Relaxed structures from a DFT study of C at the coincidence interface of Cu(111) with C-terminated 3C-SiC(-1-1-1)

They can include metastable forms and reference structures, such as a clean host or a free molecule. Learned potentials proposed many of the starting structures, and made any amorphous part.

A periodic cell (C37Cu91Si36), relaxed in r2SCAN with the first 31 atoms held:
164
Lattice="8.8487 2.1895 0 -6.3205 6.5684 0 0 0 24.6943" pbc="T T T"
C 0.001 0.001 20.831
C 5.888 1.471 20.833
C -2.095 2.19 20.832
C 0.859 2.926 20.833
C 3.794 3.65 20.831
C -1.263 5.11 20.837
C 1.683 5.849 20.832
C 4.634 6.554 20.833
C -3.376 7.291 20.832
Si -0.4 1.711 21.481
Si 2.542 2.426 21.503
Si 5.48 3.178 21.503
Si -2.523 3.886 21.495
Si 0.427 4.63 21.495
Si 3.36 5.346 21.503
Si -4.638 6.063 21.481
Si -1.692 6.813 21.495
Si 1.25 7.556 21.481
Cu 0.001 0.001 23.526
Cu -1.202 2.199 23.702
Cu 1.297 2.203 23.661
Cu 3.759 2.185 23.695
Cu 6.296 2.212 23.661
Cu 2.542 4.413 23.695
Cu 5.08 4.353 23.695
Cu -3.814 6.512 23.702
Cu 3.789 6.536 23.661
Cu 1.228 6.618 23.702
Cu -2.509 4.327 23.794
Cu 0.038 4.422 23.794
Cu -1.317 6.581 23.794
Cu -0.002 1.468 1.043
Cu -5.096 5.844 1.037
Cu 1.238 8.062 1.044
Cu 2.518 1.463 1.082
Cu 5.037 1.498 1.103
Cu -1.27 3.663 1.114
Cu 1.262 3.65 1.102
Cu 3.772 3.665 1.099
Cu 6.306 3.681 1.079
Cu -2.558 5.843 1.113
Cu 5.016 5.847 1.098
Cu -0.024 5.867 1.115
Cu 2.491 5.851 1.08
Cu 1.225 0.75 3.115
Cu -0.027 2.937 3.137
Cu 2.503 2.936 3.15
Cu -2.571 2.956 3.144
Cu 5.024 2.963 3.146
Cu 7.551 2.954 3.113
Cu -3.849 5.137 3.134
Cu 1.226 5.13 3.145
Cu 3.741 5.138 3.141
Cu -0.037 7.339 3.146
Cu 2.478 7.329 3.116
Cu -1.302 5.14 3.159
Cu -2.559 7.327 3.152
Cu -1.322 2.237 5.179
Cu 1.219 2.22 5.188
Cu 3.759 2.233 5.205
Cu 6.272 2.241 5.186
Cu 8.788 2.229 5.174
Cu -2.602 4.437 5.19
Cu -0.056 4.409 5.193
Cu 2.477 4.413 5.196
Cu 4.992 4.436 5.194
Cu -3.851 6.612 5.188
Cu -1.314 6.611 5.22
Cu 1.203 6.595 5.191
Cu 3.721 6.61 5.187
Cu -0.081 1.514 7.216
Cu 2.487 1.529 7.242
Cu -1.379 3.723 7.226
Cu 1.202 3.703 7.232
Cu 6.226 3.719 7.227
Cu -5.132 5.891 7.229
Cu 1.191 8.049 7.222
Cu 5.015 1.52 7.275
Cu 3.723 3.71 7.266
Cu -2.611 5.916 7.271
Cu -0.075 5.862 7.277
Cu 2.452 5.88 7.261
Cu 4.963 5.91 7.258
Cu 1.263 0.777 9.249
Cu 7.376 2.9 9.226
Cu -0.124 3.108 9.219
Cu -2.681 3.005 9.328
Cu 2.455 3.017 9.34
Cu 4.939 2.988 9.345
Cu -3.877 5.193 9.333
Cu -1.394 5.195 9.34
Cu 3.695 5.179 9.348
Cu -0.079 7.305 9.331
Cu 2.456 7.334 9.319
Cu -2.576 7.396 9.343
Cu 1.188 5.171 9.35
C -0.144 1.541 10.274
Cu 6.189 2.127 11.383
Cu -1.54 2.205 11.405
Cu 8.789 2.213 11.406
Cu 1.086 2.429 11.422
Cu -0.205 4.498 11.42
Cu -1.349 6.629 11.439
Cu 1.239 6.583 11.405
Cu 3.783 6.673 11.405
Cu -3.833 6.754 11.389
Cu 3.658 2.304 11.474
Cu 4.898 4.409 11.464
Cu -2.66 4.49 11.451
Cu 2.415 4.497 11.5
C -1.241 5.1 13.244
C -2.091 2.183 13.316
C 0.874 2.913 13.341
C 3.823 3.64 13.252
C -4.174 4.378 13.277
C 1.716 5.809 13.281
C -3.337 7.301 13.294
C -0.393 8 13.288
C 2.552 8.727 13.368
Si -0.397 1.685 13.899
Si 2.555 2.429 13.901
Si 5.505 3.142 13.883
Si -2.5 3.882 13.901
Si 0.446 4.612 13.901
Si 3.408 5.347 13.879
Si -4.604 6.076 13.895
Si -1.663 6.8 13.905
Si 1.292 7.516 13.899
C -0.404 1.696 15.807
C 2.556 2.429 15.802
C 5.495 3.15 15.791
C -2.507 3.891 15.8
C 0.435 4.618 15.802
C 3.395 5.344 15.785
C -4.607 6.076 15.803
C -1.665 6.8 15.803
C 1.279 7.522 15.805
Si 1.286 1.211 16.418
Si 4.234 1.937 16.423
Si 7.181 2.663 16.416
Si -0.824 3.399 16.425
Si 2.126 4.132 16.416
Si 5.077 4.856 16.413
Si -2.931 5.588 16.43
Si 0.016 6.316 16.432
Si 2.97 7.048 16.414
C 1.277 1.213 18.314
C 4.223 1.94 18.317
C 7.174 2.67 18.313
C -0.828 3.403 18.318
C 2.12 4.137 18.312
C 5.071 4.858 18.311
C -2.938 5.587 18.321
C 0.007 6.323 18.323
C 2.962 7.05 18.311
Si -2.091 2.186 18.938
Si 0.859 2.917 18.938
Si 3.803 3.646 18.938
Si -4.205 4.37 18.938
Si -1.254 5.105 18.948
Si 1.693 5.84 18.939
Si -6.309 6.565 18.93
Si -3.362 7.29 18.94
Si -0.414 8.028 18.941

A periodic cell (C37Cu91Si36), relaxed in r2SCAN with the first 31 atoms held:
164
Lattice="8.8487 2.1895 0 -6.3205 6.5684 0 0 0 24.6943" pbc="T T T"
C 0.001 0.001 20.831
C 5.888 1.471 20.833
C -2.095 2.19 20.832
C 0.859 2.926 20.833
C 3.794 3.65 20.831
C -1.263 5.11 20.837
C 1.683 5.849 20.832
C 4.634 6.554 20.833
C -3.376 7.291 20.832
Si -0.4 1.711 21.481
Si 2.542 2.426 21.503
Si 5.48 3.178 21.503
Si -2.523 3.886 21.495
Si 0.427 4.63 21.495
Si 3.36 5.346 21.503
Si -4.638 6.063 21.481
Si -1.692 6.813 21.495
Si 1.25 7.556 21.481
Cu 0.001 0.001 23.526
Cu -1.202 2.199 23.702
Cu 1.297 2.203 23.661
Cu 3.759 2.185 23.695
Cu 6.296 2.212 23.661
Cu 2.542 4.413 23.695
Cu 5.08 4.353 23.695
Cu -3.814 6.512 23.702
Cu 3.789 6.536 23.661
Cu 1.228 6.618 23.702
Cu -2.509 4.327 23.794
Cu 0.038 4.422 23.794
Cu -1.317 6.581 23.794
Cu 0.027 1.459 1.046
Cu -5.061 5.835 1.048
Cu 1.27 8.055 1.041
Cu 2.547 1.458 1.08
Cu 5.066 1.491 1.099
Cu 1.291 3.646 1.097
Cu -1.242 3.653 1.111
Cu 3.801 3.661 1.101
Cu 6.336 3.672 1.081
Cu -2.531 5.837 1.117
Cu 2.519 5.845 1.08
Cu 5.045 5.839 1.107
Cu 0.002 5.859 1.114
Cu 1.294 0.738 3.123
Cu -2.513 2.935 3.147
Cu 0.031 2.924 3.136
Cu 2.553 2.929 3.144
Cu 7.613 2.937 3.115
Cu 5.077 2.952 3.145
Cu 1.28 5.118 3.147
Cu -2.503 7.317 3.146
Cu 0.019 7.323 3.137
Cu 2.538 7.318 3.117
Cu -3.786 5.12 3.16
Cu -1.25 5.114 3.158
Cu 3.793 5.131 3.155
Cu 0.043 0.03 5.178
Cu -1.23 2.22 5.18
Cu 1.298 2.206 5.198
Cu 3.816 2.215 5.19
Cu 6.352 2.22 5.167
Cu -2.512 4.391 5.217
Cu 0.028 4.39 5.203
Cu 2.548 4.394 5.211
Cu 5.062 4.422 5.198
Cu -3.752 6.591 5.208
Cu -1.236 6.569 5.188
Cu 1.293 6.582 5.185
Cu 3.801 6.601 5.212
Cu 5.021 1.436 7.205
Cu 6.346 3.773 7.217
Cu 1.366 8.018 7.212
Cu 0.047 1.503 7.251
Cu 2.549 1.485 7.27
Cu -1.232 3.696 7.276
Cu 1.295 3.663 7.276
Cu 3.804 3.683 7.276
Cu 0.046 5.834 7.266
Cu 2.568 5.844 7.275
Cu -5.011 5.874 7.264
Cu -2.497 5.857 7.279
Cu 5.07 5.892 7.284
C 6.328 2.227 8.333
Cu 1.325 0.778 9.349
Cu 0.016 2.956 9.344
Cu 2.553 2.941 9.361
Cu -2.523 3.002 9.377
Cu 7.702 2.991 9.396
Cu -1.223 5.132 9.363
Cu 1.323 5.086 9.36
Cu -3.738 5.185 9.35
Cu 3.821 5.166 9.371
Cu 0.097 7.218 9.409
Cu -2.465 7.343 9.37
Cu 2.614 7.319 9.351
Cu 5.015 3.023 9.456
Cu 0.058 0.016 11.38
Cu 6.367 2.113 11.434
Cu -1.32 2.206 11.414
Cu 1.203 2.276 11.394
Cu 0.004 4.388 11.443
Cu -2.465 4.484 11.448
Cu 1.415 6.482 11.403
Cu 3.946 6.646 11.4
Cu -3.714 6.71 11.394
Cu 3.805 2.232 11.514
Cu 2.622 4.388 11.472
Cu 5.108 4.412 11.541
Cu -1.16 6.566 11.469
C -1.264 5.107 13.241
C 2.954 0.744 13.303
C 0.823 2.921 13.294
C 3.79 3.646 13.257
C -4.201 4.384 13.302
C 6.72 4.373 13.295
C 1.694 5.821 13.301
C -0.421 8.008 13.298
C 2.525 8.751 13.351
Si -0.433 1.694 13.892
Si 2.514 2.439 13.888
Si 5.472 3.146 13.892
Si -2.525 3.889 13.902
Si 0.421 4.623 13.902
Si 3.379 5.353 13.89
Si -4.634 6.088 13.891
Si -1.693 6.806 13.905
Si 1.271 7.529 13.896
C -0.428 1.705 15.801
C 2.525 2.437 15.793
C 5.473 3.157 15.794
C -2.524 3.894 15.8
C 0.416 4.621 15.8
C 3.376 5.349 15.794
C -4.629 6.083 15.802
C -1.684 6.806 15.801
C 1.262 7.533 15.804
Si 1.261 1.217 16.416
Si 4.209 1.943 16.418
Si 7.162 2.671 16.417
Si -0.842 3.404 16.428
Si 2.107 4.138 16.418
Si 5.059 4.863 16.418
Si -2.95 5.594 16.427
Si 0 6.324 16.428
Si 2.953 7.054 16.416
C 1.264 1.217 18.312
C 4.209 1.944 18.313
C 7.162 2.675 18.312
C -0.838 3.407 18.319
C 2.108 4.14 18.313
C 5.061 4.862 18.313
C -2.949 5.59 18.319
C -0.003 6.327 18.319
C 2.951 7.054 18.312
Si 0 -0.001 18.93
Si 5.896 1.464 18.939
Si -2.1 2.189 18.939
Si 0.849 2.92 18.939
Si 3.793 3.649 18.938
Si -1.264 5.108 18.948
Si 1.683 5.843 18.939
Si 4.634 6.563 18.939
Si -3.374 7.293 18.939

A periodic cell (C37Cu91Si36), relaxed in r2SCAN with the first 31 atoms held:
164
Lattice="8.8487 2.1895 0 -6.3205 6.5684 0 0 0 24.6943" pbc="T T T"
C 0.001 0.001 20.831
C 5.888 1.471 20.833
C -2.095 2.19 20.832
C 0.859 2.926 20.833
C 3.794 3.65 20.831
C -1.263 5.11 20.837
C 1.683 5.849 20.832
C 4.634 6.554 20.833
C -3.376 7.291 20.832
Si -0.4 1.711 21.481
Si 2.542 2.426 21.503
Si 5.48 3.178 21.503
Si -2.523 3.886 21.495
Si 0.427 4.63 21.495
Si 3.36 5.346 21.503
Si -4.638 6.063 21.481
Si -1.692 6.813 21.495
Si 1.25 7.556 21.481
Cu 0.001 0.001 23.526
Cu -1.202 2.199 23.702
Cu 1.297 2.203 23.661
Cu 3.759 2.185 23.695
Cu 6.296 2.212 23.661
Cu 2.542 4.413 23.695
Cu 5.08 4.353 23.695
Cu -3.814 6.512 23.702
Cu 3.789 6.536 23.661
Cu 1.228 6.618 23.702
Cu -2.509 4.327 23.794
Cu 0.038 4.422 23.794
Cu -1.317 6.581 23.794
Cu 0.041 1.467 1.034
Cu -5.05 5.84 1.035
Cu 1.287 8.062 1.037
Cu 2.564 1.46 1.071
Cu 5.086 1.496 1.098
Cu -1.224 3.664 1.103
Cu 1.308 3.651 1.091
Cu 3.82 3.662 1.087
Cu 6.353 3.681 1.076
Cu -2.513 5.843 1.104
Cu 5.061 5.845 1.094
Cu 0.022 5.869 1.106
Cu 2.537 5.85 1.073
Cu 1.311 0.746 3.097
Cu 0.057 2.938 3.119
Cu 2.591 2.933 3.125
Cu -2.48 2.955 3.13
Cu 5.117 2.959 3.139
Cu 7.637 2.95 3.108
Cu -3.758 5.132 3.123
Cu -1.215 5.141 3.14
Cu 1.315 5.132 3.133
Cu 3.831 5.127 3.127
Cu -2.472 7.326 3.133
Cu 0.055 7.339 3.137
Cu 2.569 7.326 3.107
Cu 1.338 2.219 5.15
Cu 0.066 0.034 5.159
Cu -1.194 2.234 5.166
Cu 3.884 2.225 5.176
Cu 6.402 2.234 5.197
Cu -2.465 4.432 5.175
Cu 0.069 4.418 5.168
Cu 2.604 4.405 5.169
Cu 5.141 4.431 5.175
Cu -3.727 6.606 5.155
Cu -1.186 6.614 5.191
Cu 1.34 6.604 5.185
Cu 3.857 6.59 5.158
Cu 0.086 1.505 7.189
Cu 2.629 1.512 7.188
Cu -1.194 3.726 7.211
Cu 1.357 3.697 7.188
Cu 3.935 3.714 7.196
Cu -4.972 5.841 7.173
Cu -2.453 5.921 7.23
Cu 0.1 5.894 7.237
Cu 2.633 5.863 7.232
Cu 5.156 5.899 7.241
Cu 5.167 1.517 7.271
Cu 6.431 3.713 7.25
Cu 1.368 8.072 7.254
Cu 1.369 0.671 9.13
Cu 0.063 3.003 9.174
Cu 2.729 3.033 9.151
Cu -2.421 3.019 9.327
Cu 5.222 3.003 9.332
Cu 7.713 2.979 9.311
Cu -3.668 5.186 9.312
Cu -1.191 5.239 9.262
Cu 1.395 5.151 9.27
Cu 3.935 5.177 9.324
Cu 0.145 7.346 9.342
Cu 2.653 7.317 9.314
Cu -2.418 7.419 9.332
Cu 1.496 2.131 10.892
Cu 0.137 0.047 11.338
Cu 0.028 4.591 11.251
Cu 6.461 2.207 11.395
Cu -1.175 2.263 11.373
Cu 3.913 2.354 11.425
Cu 2.635 4.41 11.396
Cu 5.239 4.465 11.443
Cu -2.371 4.579 11.411
Cu 1.49 6.559 11.38
Cu 4.03 6.65 11.364
Cu -3.616 6.727 11.375
Cu -1.106 6.727 11.44
C 0.509 2.991 12.134
C 3.751 3.629 13.23
C 2.925 0.723 13.304
C 6.718 4.362 13.282
C -1.28 5.109 13.264
C 1.673 5.807 13.289
C 4.629 6.556 13.293
C -0.44 8.001 13.263
C 2.509 8.741 13.332
C 0.792 2.899 13.478
Si 2.553 2.404 13.941
Si 5.446 3.137 13.862
Si -2.542 3.88 13.889
Si 3.361 5.339 13.872
Si -4.655 6.067 13.888
Si -1.713 6.808 13.902
Si 1.249 7.521 13.884
Si -0.506 1.623 13.983
Si 0.381 4.689 13.971
C -0.449 1.687 15.848
C 2.516 2.426 15.817
C 5.459 3.15 15.78
C -2.534 3.886 15.794
C 0.402 4.626 15.837
C 3.362 5.339 15.784
C -4.645 6.073 15.801
C -1.696 6.805 15.804
C 1.245 7.527 15.8
Si 1.252 1.199 16.434
Si 4.204 1.938 16.432
Si 7.136 2.654 16.436
Si -0.862 3.401 16.446
Si 2.101 4.136 16.433
Si 5.047 4.855 16.412
Si -2.962 5.587 16.425
Si -0.017 6.33 16.448
Si 2.938 7.045 16.414
C 1.258 1.211 18.32
C 4.204 1.941 18.32
C 7.15 2.668 18.322
C -0.847 3.403 18.327
C 2.102 4.136 18.32
C 5.053 4.857 18.308
C -2.956 5.586 18.317
C -0.012 6.327 18.33
C 2.942 7.049 18.31
Si 0.843 2.917 18.945
Si 3.788 3.647 18.943
Si 6.739 4.375 18.944
Si 1.677 5.841 18.945
Si 4.627 6.559 18.939
Si -3.379 7.288 18.944
Si 2.521 8.751 18.935
Si 5.887 1.46 18.951
Si -1.272 5.106 18.953

A periodic cell (C37Cu91Si36), relaxed in r2SCAN with the first 31 atoms held:
164
Lattice="8.8487 2.1895 0 -6.3205 6.5684 0 0 0 24.6943" pbc="T T T"
C 0.001 0.001 20.831
C 5.888 1.471 20.833
C -2.095 2.19 20.832
C 0.859 2.926 20.833
C 3.794 3.65 20.831
C -1.263 5.11 20.837
C 1.683 5.849 20.832
C 4.634 6.554 20.833
C -3.376 7.291 20.832
Si -0.4 1.711 21.481
Si 2.542 2.426 21.503
Si 5.48 3.178 21.503
Si -2.523 3.886 21.495
Si 0.427 4.63 21.495
Si 3.36 5.346 21.503
Si -4.638 6.063 21.481
Si -1.692 6.813 21.495
Si 1.25 7.556 21.481
Cu 0.001 0.001 23.526
Cu -1.202 2.199 23.702
Cu 1.297 2.203 23.661
Cu 3.759 2.185 23.695
Cu 6.296 2.212 23.661
Cu 2.542 4.413 23.695
Cu 5.08 4.353 23.695
Cu -3.814 6.512 23.702
Cu 3.789 6.536 23.661
Cu 1.228 6.618 23.702
Cu -2.509 4.327 23.794
Cu 0.038 4.422 23.794
Cu -1.317 6.581 23.794
Cu 0.013 1.45 1.043
Cu -5.078 5.826 1.043
Cu 1.255 8.045 1.043
Cu 2.533 1.447 1.083
Cu 5.052 1.481 1.103
Cu -1.255 3.645 1.112
Cu 1.276 3.636 1.101
Cu 3.787 3.65 1.098
Cu 6.322 3.664 1.08
Cu -2.543 5.828 1.113
Cu 2.507 5.835 1.08
Cu 5.032 5.829 1.102
Cu -0.01 5.851 1.112
Cu 1.259 0.718 3.121
Cu -2.539 2.92 3.146
Cu 0.003 2.903 3.139
Cu 2.529 2.909 3.145
Cu 5.053 2.932 3.145
Cu 7.58 2.919 3.115
Cu -3.814 5.105 3.145
Cu 1.254 5.103 3.143
Cu 3.77 5.107 3.15
Cu -0.008 7.306 3.141
Cu 2.511 7.299 3.116
Cu -1.272 5.105 3.152
Cu -2.534 7.297 3.152
Cu -1.272 2.183 5.188
Cu 1.27 2.178 5.193
Cu 3.794 2.188 5.195
Cu 6.311 2.19 5.185
Cu 8.836 2.187 5.178
Cu -2.545 4.375 5.196
Cu -0.01 4.365 5.189
Cu 2.509 4.371 5.198
Cu 5.039 4.388 5.197
Cu -3.802 6.564 5.207
Cu -1.275 6.556 5.199
Cu 1.251 6.562 5.189
Cu 3.766 6.572 5.195
Cu 5.053 1.431 7.241
Cu 0.006 1.46 7.23
Cu -1.285 3.648 7.245
Cu 6.301 3.646 7.231
Cu 3.759 3.651 7.238
Cu 1.256 8.013 7.232
Cu 2.539 1.457 7.263
Cu 1.241 3.634 7.256
Cu -5.079 5.846 7.252
Cu -2.544 5.827 7.27
Cu -0.011 5.815 7.253
Cu 2.502 5.826 7.256
Cu 5.018 5.852 7.25
Cu 4.933 2.862 9.248
Cu 1.271 0.734 9.318
Cu -0.033 2.921 9.319
Cu 2.474 2.907 9.335
Cu 7.657 2.869 9.258
Cu -2.577 3.008 9.293
Cu -3.813 5.146 9.331
Cu -1.279 5.114 9.336
Cu 1.247 5.069 9.337
Cu 3.744 5.109 9.332
Cu 0.018 7.238 9.309
Cu -2.527 7.284 9.341
Cu 2.537 7.269 9.32
C 6.287 3.602 10.34
Cu 6.256 2.016 11.413
Cu 1.17 2.26 11.387
Cu -0.064 4.379 11.426
Cu -1.252 6.508 11.427
Cu 1.335 6.489 11.376
Cu 3.868 6.603 11.389
Cu -3.803 6.666 11.385
Cu 2.527 8.748 11.355
Cu -1.314 2.238 11.491
Cu 3.703 2.172 11.466
Cu 4.947 4.305 11.529
Cu 2.498 4.39 11.469
Cu -2.564 4.458 11.464
C 3.804 3.66 13.25
C -1.26 5.112 13.239
C 2.968 0.75 13.281
C 0.828 2.923 13.29
C -4.187 4.392 13.287
C 1.702 5.824 13.284
C -6.309 6.569 13.339
C -0.406 8.011 13.302
C -2.103 2.201 13.367
Si -0.411 1.692 13.92
Si 2.529 2.444 13.873
Si 5.485 3.15 13.9
Si -2.517 3.904 13.921
Si 0.427 4.629 13.893
Si 3.39 5.364 13.883
Si -4.623 6.095 13.885
Si -1.681 6.814 13.899
Si 1.285 7.534 13.888
C -0.414 1.706 15.818
C 2.535 2.443 15.782
C 5.481 3.161 15.799
C -2.519 3.904 15.812
C 0.422 4.625 15.794
C 3.383 5.356 15.788
C -4.619 6.089 15.798
C -1.678 6.81 15.798
C 1.272 7.536 15.799
Si 1.274 1.22 16.419
Si 4.216 1.947 16.417
Si 7.171 2.672 16.421
Si -0.835 3.409 16.431
Si 2.114 4.143 16.412
Si 5.064 4.869 16.42
Si -2.944 5.602 16.432
Si 0.007 6.328 16.423
Si 2.961 7.06 16.415
C 1.271 1.22 18.314
C 4.212 1.946 18.312
C 7.167 2.676 18.314
C -0.834 3.41 18.321
C 2.112 4.142 18.309
C 5.064 4.864 18.314
C -2.946 5.595 18.322
C 0.001 6.329 18.316
C 2.956 7.057 18.311
Si 0.005 0.002 18.931
Si 5.899 1.465 18.939
Si -2.097 2.191 18.94
Si 0.854 2.923 18.939
Si 3.796 3.651 18.938
Si -4.211 4.376 18.94
Si -1.26 5.111 18.948
Si 1.687 5.846 18.938
Si -3.369 7.295 18.942

A periodic cell (C37Cu91Si36), relaxed in r2SCAN with the first 31 atoms held:
164
Lattice="8.8487 2.1895 0 -6.3205 6.5684 0 0 0 24.6943" pbc="T T T"
C 0.001 0.001 20.831
C 5.888 1.471 20.833
C -2.095 2.19 20.832
C 0.859 2.926 20.833
C 3.794 3.65 20.831
C -1.263 5.11 20.837
C 1.683 5.849 20.832
C 4.634 6.554 20.833
C -3.376 7.291 20.832
Si -0.4 1.711 21.481
Si 2.542 2.426 21.503
Si 5.48 3.178 21.503
Si -2.523 3.886 21.495
Si 0.427 4.63 21.495
Si 3.36 5.346 21.503
Si -4.638 6.063 21.481
Si -1.692 6.813 21.495
Si 1.25 7.556 21.481
Cu 0.001 0.001 23.526
Cu -1.202 2.199 23.702
Cu 1.297 2.203 23.661
Cu 3.759 2.185 23.695
Cu 6.296 2.212 23.661
Cu 2.542 4.413 23.695
Cu 5.08 4.353 23.695
Cu -3.814 6.512 23.702
Cu 3.789 6.536 23.661
Cu 1.228 6.618 23.702
Cu -2.509 4.327 23.794
Cu 0.038 4.422 23.794
Cu -1.317 6.581 23.794
Cu 0.019 1.453 1.045
Cu -5.071 5.828 1.044
Cu 1.263 8.049 1.045
Cu 2.54 1.448 1.084
Cu 5.059 1.483 1.102
Cu -1.249 3.647 1.113
Cu 1.284 3.639 1.102
Cu 3.794 3.651 1.099
Cu 6.328 3.666 1.085
Cu -2.536 5.83 1.113
Cu 2.514 5.838 1.084
Cu 5.039 5.83 1.103
Cu -0.002 5.854 1.113
Cu 1.269 0.723 3.123
Cu 0.014 2.91 3.137
Cu 2.541 2.911 3.147
Cu 5.064 2.933 3.149
Cu 7.596 2.925 3.122
Cu -3.801 5.107 3.138
Cu 3.785 5.108 3.149
Cu 0.008 7.314 3.138
Cu 2.526 7.304 3.123
Cu -2.526 2.924 3.153
Cu -1.259 5.11 3.153
Cu 1.267 5.107 3.153
Cu -2.52 7.3 3.152
Cu 0.009 0.002 5.193
Cu -1.249 2.192 5.195
Cu 1.28 2.184 5.192
Cu 3.808 2.189 5.204
Cu 6.332 2.2 5.191
Cu -2.525 4.387 5.196
Cu 0.005 4.372 5.197
Cu 2.531 4.375 5.204
Cu 5.062 4.388 5.204
Cu -3.786 6.564 5.194
Cu -1.247 6.57 5.196
Cu 1.269 6.575 5.195
Cu 3.791 6.569 5.191
Cu 0.016 1.459 7.249
Cu 3.803 3.65 7.248
Cu -5.051 5.837 7.249
Cu 2.523 5.841 7.25
Cu 1.275 8.036 7.248
Cu 2.545 1.446 7.25
Cu 5.083 1.455 7.254
Cu 1.262 3.637 7.253
Cu -1.27 3.653 7.256
Cu 6.341 3.663 7.251
Cu 0.017 5.825 7.255
Cu -2.508 5.851 7.256
Cu 5.062 5.857 7.254
Cu 1.258 0.733 9.317
Cu -2.535 2.95 9.339
Cu -0.045 2.905 9.311
Cu 2.47 2.872 9.3
Cu 5.145 2.885 9.299
Cu 7.602 2.905 9.316
Cu -1.251 5.11 9.331
Cu 1.261 5.079 9.338
Cu -3.764 5.167 9.311
Cu 3.797 5.193 9.298
Cu -2.483 7.302 9.34
Cu 0.053 7.256 9.311
Cu 2.551 7.312 9.317
C 3.805 3.65 10.423
Cu -6.312 6.569 11.343
Cu 6.325 2.058 11.383
Cu -1.323 2.154 11.366
Cu 1.159 2.26 11.383
Cu -0.057 4.356 11.417
Cu -2.503 4.453 11.417
Cu -1.198 6.523 11.418
Cu 1.342 6.527 11.365
Cu -3.78 6.649 11.367
Cu 3.921 6.632 11.383
Cu 3.719 2.139 11.616
Cu 5.153 4.337 11.615
Cu 2.535 4.476 11.615
C -1.26 5.111 13.232
C 0.004 0.002 13.326
C 2.976 0.767 13.274
C 0.826 2.922 13.291
C 3.796 3.651 13.35
C -4.198 4.399 13.292
C 6.705 4.383 13.273
C 1.709 5.804 13.273
C -0.407 8.012 13.291
Si -0.438 1.699 13.872
Si 2.5 2.437 13.921
Si 5.495 3.136 13.92
Si -2.523 3.901 13.896
Si 0.42 4.622 13.896
Si 3.393 5.381 13.921
Si -4.626 6.105 13.872
Si -1.677 6.81 13.896
Si 1.284 7.529 13.872
C -0.431 1.708 15.789
C 2.525 2.439 15.81
C 5.48 3.157 15.809
C -2.522 3.898 15.795
C 0.42 4.625 15.795
C 3.381 5.357 15.809
C -4.623 6.094 15.789
C -1.68 6.809 15.795
C 1.271 7.531 15.788
Si 1.257 1.22 16.417
Si 4.213 1.942 16.425
Si 7.171 2.669 16.417
Si -0.84 3.407 16.422
Si 2.107 4.144 16.425
Si 5.067 4.867 16.425
Si -2.946 5.599 16.422
Si 0.004 6.327 16.422
Si 2.959 7.066 16.417
C 1.263 1.219 18.312
C 4.211 1.945 18.315
C 7.167 2.674 18.312
C -0.836 3.408 18.315
C 2.11 4.143 18.316
C 5.064 4.864 18.315
C -2.948 5.593 18.315
C 0 6.329 18.315
C 2.954 7.059 18.312
Si 0.002 0.002 18.934
Si 5.898 1.464 18.94
Si -2.097 2.19 18.94
Si 0.85 2.923 18.94
Si 3.795 3.651 18.94
Si -1.262 5.11 18.945
Si 1.685 5.847 18.939
Si 4.637 6.565 18.94
Si -3.373 7.294 18.939
